Sr2BiI (Imma)

This crystal was derived from Sr2AsCl (R-3m; itself a constructed crystal) by replacing Cl by I, then replacing As by Bi, then rearranging the I and Bi atoms into a pattern of space group C2/m.

How was it computed?
Our DFT code relaxed the cell in r2SCAN, with our DFT code's soft PAW datasets, plane waves to 500 eV, Gaussian smearing of 0.02 eV. That geometry also served for the hybrid HSE06 (our DFT code). A copy was also relaxed with PBEsol (our DFT code).

Computing times, on virtual CPUs of a shared Intel Xeon server
Method | k-points | One run
r2SCAN (our DFT code) | 4×4×4 | 3.3 min on 2 CPUs
r2SCAN (VASP) | 4×4×4 | not given
PBEsol (our DFT code) | 4×4×4 | 1.8 min on 2 CPUs
r2SCAN+D4+SOC (our DFT code) | 4×4×4 | 2.2 min on 8 CPUs
HSE06 (our DFT code) | 2×2×2 | 1.8 min on 2 CPUs
HISS (our DFT code) | 2×2×2 | 2.3 min on 2 CPUs
One run is the wall time to compute the 16-atom cell from scratch, at fixed geometry with those k-points, plus any analysis of its bands, orbitals and charges, which differs between methods.

Spin-orbit coupling is left out of the properties listed below, though the crystal holds Bi and I. The formation energy's elemental references include the I2 molecule.

What does the calculation predict?
Property | Method and value
Band gap (eV) | r2SCAN gives 0.64, HSE06 gives 0.88, PBEsol gives 0.20
Formation energy (eV/atom) | r2SCAN gives −1.505, PBEsol gives −1.306
Volume per atom (Å³) | r2SCAN gives 40.51, PBEsol gives 38.66
Bulk modulus (GPa) | PBEsol gives 26

In r2SCAN the gap is direct in this ordered cell; the valence edge is mainly Bi p; the conduction edge is mainly Sr d. AK13 in the program VASP disagrees on the band gap, giving 1.49 eV.

What is known of its stability?
At 0 K, PBEsol finds no imaginary vibration at the zone centre, though the machine-learned potential SevenNet-0 finds it unstable, with imaginary vibration at the zone centre (down to 45i cm⁻¹). In r2SCAN another ordering, of space group R-3m, lies 33 meV/atom lower.

Where are the atoms?
Orthorhombic, Imma (No. 74), with a = 9.707 Å, b = 13.852 Å, c = 9.641 Å
I 4a (0, 0, 0), 4d (1/4, 1/4, 3/4)
Bi 4b (0, 0, 1/2), 4c (1/4, 1/4, 1/4)
Sr 8g (1/4, 0.0130, 1/4), 4e (0, 1/4, 0.028), 4e (0, 1/4, 0.483)